Relaxed surfaces of Sr2AgCd (Amm2)

Miller indices refer to the conventional cell with roughly a = 4.9 Å, b = 4.5 Å, c = 12.2 Å. A slab's termination, or an adsorbate's site, needn't be the most stable one. Unless it was free, the lattice is the bulk crystal's, which may come from another functional.

A (001) slab (2 Ag, 2 Cd and 4 Sr atoms), relaxed in r2SCAN+rVV10 with the first 5 atoms held:
8
Lattice="4.5241 0 0 0 4.8004 0 0 0 24.9363" pbc="T T F"
Sr 0 2.4 6.455
Ag 2.262 0 7.442
Cd 2.262 2.4 8.996
Sr 0 0 9.915
Sr 2.262 2.4 12.521
Ag 0 0 13.457
Cd 0 2.4 15.046
Sr 2.262 0 15.966

A (001) slab with CO added as an adsorbate (4 Ag, 1 C, 4 Cd, 1 O and 8 Sr atoms), relaxed in r2SCAN+rVV10 with the first 10 atoms held:
18
Lattice="4.5241 4.8004 0 -4.5241 4.8004 0 0 0 24.9363" pbc="T T F"
Sr -2.262 4.8 6.489
Sr 2.262 4.8 6.489
Cd 0 2.4 7.404
Cd 0 7.201 7.404
Ag 0 0 9.002
Ag 0 4.8 9.002
Sr -2.262 2.4 9.915
Sr 2.262 2.4 9.915
Sr 0 0 12.521
Sr 0 4.8 12.521
Cd -2.24 2.386 13.414
Cd -2.255 7.194 13.47
Ag -2.252 4.775 14.977
Ag 2.224 4.804 14.97
Sr 0.072 7.31 16.015
Sr -0.01 2.373 16.066
C -3.294 4.71 16.984
O -3.27 5.695 17.689

A (001) slab with CO added as an adsorbate (4 Ag, 1 C, 4 Cd, 1 O and 8 Sr atoms), relaxed in r2SCAN+rVV10 with the first 10 atoms held:
18
Lattice="4.5241 4.8004 0 -4.5241 4.8004 0 0 0 24.9363" pbc="T T F"
Sr 0 2.4 6.455
Sr 0 7.201 6.455
Ag -2.262 4.8 7.442
Ag 2.262 4.8 7.442
Cd -2.262 2.4 8.996
Cd 2.262 2.4 8.996
Sr 0 0 9.915
Sr 0 4.8 9.915
Sr -2.262 2.4 12.521
Sr 2.262 2.4 12.521
Ag 0.002 4.787 13.448
Ag 0 9.587 13.446
Cd -0.069 2.384 15.034
Cd 0.068 7.185 15.033
Sr -2.261 4.827 15.983
Sr 2.265 4.803 15.964
C 2.312 7.036 17.321
O -2.209 3.248 17.948

A (001) slab with CO added as an adsorbate (4 Ag, 1 C, 4 Cd, 1 O and 8 Sr atoms), relaxed in r2SCAN+rVV10 with the first 10 atoms held:
18
Lattice="4.5241 4.8004 0 -4.5241 4.8004 0 0 0 24.9363" pbc="T T F"
Sr -2.262 4.8 6.489
Sr 2.262 4.8 6.489
Cd 0 2.4 7.404
Cd 0 7.201 7.404
Ag 0 0 9.002
Ag 0 4.8 9.002
Sr -2.262 2.4 9.915
Sr 2.262 2.4 9.915
Sr 0 0 12.521
Sr 0 4.8 12.521
Cd -2.261 7.195 13.445
Cd 2.261 7.195 13.445
Ag -2.17 4.795 14.999
Ag 2.17 4.795 14.999
Sr 0 2.355 15.978
Sr 0 7.277 15.994
C 0 4.632 17.264
O 0 5.633 17.902

A (001) slab with CO added as an adsorbate (4 Ag, 1 C, 4 Cd, 1 O and 8 Sr atoms), relaxed in r2SCAN+rVV10 with the first 10 atoms held:
18
Lattice="4.5241 4.8004 0 -4.5241 4.8004 0 0 0 24.9363" pbc="T T F"
Sr -2.262 4.8 6.489
Sr 2.262 4.8 6.489
Cd 0 2.4 7.404
Cd 0 7.201 7.404
Ag 0 0 9.002
Ag 0 4.8 9.002
Sr -2.262 2.4 9.915
Sr 2.262 2.4 9.915
Sr 0 0 12.521
Sr 0 4.8 12.521
Cd -2.229 2.407 13.53
Cd -2.229 7.194 13.53
Ag -2.384 4.8 14.981
Ag 2.479 4.8 15.005
Sr 0.085 2.578 16.151
Sr 0.085 7.023 16.151
C -1.725 4.8 16.978
O -0.547 4.8 17.373
